Relaxed structures from a DFT study of a free-standing (101) film of 8 cation layers cut from tetragonal (P42/nmc) ZrO2; indexed on a 3.6 × 3.6 × 5.2 Å cell, in-plane lattice relaxed, with areas as cut, bare

They can include metastable forms, forms that only their symmetry keeps from distorting, and reference structures, such as a clean host or a free molecule. Many lattices were held, and may come from another functional. Learned potentials proposed many of the starting structures, and made any amorphous part.

A film (64 O and 32 Zr atoms), relaxed in r2SCAN+rVV10 with the lattice free:
96
Lattice="7.0826 0.0016 0 3.5427 6.1771 0 0 0 36.9" pbc="T T F"
O 3.537 0.222 7.006
O 7.078 0.223 7.006
O 5.313 3.568 7.173
O 8.855 3.569 7.173
Zr 1.776 1.379 7.925
Zr 5.318 1.38 7.925
Zr 3.543 4.517 7.871
Zr 7.084 4.517 7.871
O 3.543 2.257 8.56
O 7.085 2.258 8.56
O 5.311 5.668 8.774
O 8.852 5.668 8.774
O 3.542 4.338 9.982
O 7.084 4.339 9.982
O 1.773 1.587 10.208
O 5.314 1.588 10.208
Zr 3.543 2.461 10.88
Zr 7.084 2.462 10.88
Zr 5.314 5.552 10.852
Zr 8.856 5.553 10.852
O 3.542 0.238 11.496
O 7.083 0.239 11.496
O 5.313 3.674 11.759
O 8.854 3.675 11.759
O 3.543 2.303 12.991
O 7.085 2.304 12.991
O 5.314 5.776 13.271
O 8.856 5.777 13.271
Zr 3.542 0.445 13.936
Zr 7.083 0.446 13.936
Zr 5.314 3.556 13.851
Zr 8.855 3.556 13.851
O 3.543 4.392 14.512
O 7.085 4.393 14.512
O 1.772 1.699 14.802
O 5.314 1.7 14.802
O 3.544 0.304 16.022
O 7.085 0.305 16.022
O 5.314 3.795 16.314
O 8.855 3.796 16.314
Zr 1.772 1.572 16.883
Zr 5.313 1.573 16.883
Zr 3.543 4.627 16.979
Zr 7.085 4.628 16.979
O 3.543 2.402 17.546
O 7.084 2.403 17.546
O 5.315 5.896 17.841
O 8.856 5.897 17.841
O 3.545 4.495 19.059
O 7.086 4.495 19.059
O 1.773 1.812 19.353
O 5.314 1.813 19.353
Zr 5.316 5.764 19.92
Zr 8.857 5.765 19.92
Zr 3.543 2.642 20.018
Zr 7.085 2.642 20.018
O 3.543 0.419 20.585
O 7.085 0.42 20.585
O 5.315 3.911 20.879
O 8.856 3.912 20.879
O 3.544 2.515 22.099
O 7.086 2.516 22.099
O 5.316 6 22.388
O 8.857 6.001 22.388
Zr 3.543 0.66 23.05
Zr 7.084 0.661 23.05
Zr 5.315 3.77 22.963
Zr 8.856 3.771 22.963
O 3.544 4.616 23.629
O 7.086 4.617 23.629
O 1.773 1.913 23.91
O 5.315 1.913 23.91
O 3.544 0.543 25.141
O 7.086 0.544 25.141
O 5.316 3.98 25.405
O 8.857 3.981 25.405
Zr 1.774 1.757 26.02
Zr 5.315 1.758 26.02
Zr 3.545 4.843 26.049
Zr 7.086 4.843 26.049
O 3.544 2.63 26.693
O 7.086 2.63 26.693
O 5.316 6.057 26.918
O 8.858 6.058 26.918
O 3.547 4.727 28.126
O 7.088 4.728 28.126
O 1.774 1.959 28.341
O 5.315 1.96 28.341
Zr 3.543 2.838 28.976
Zr 7.084 2.839 28.976
Zr 5.316 5.879 29.029
Zr 8.858 5.88 29.029
O 3.545 0.65 29.729
O 7.086 0.65 29.729
O 5.319 3.996 29.894
O 8.86 3.996 29.894
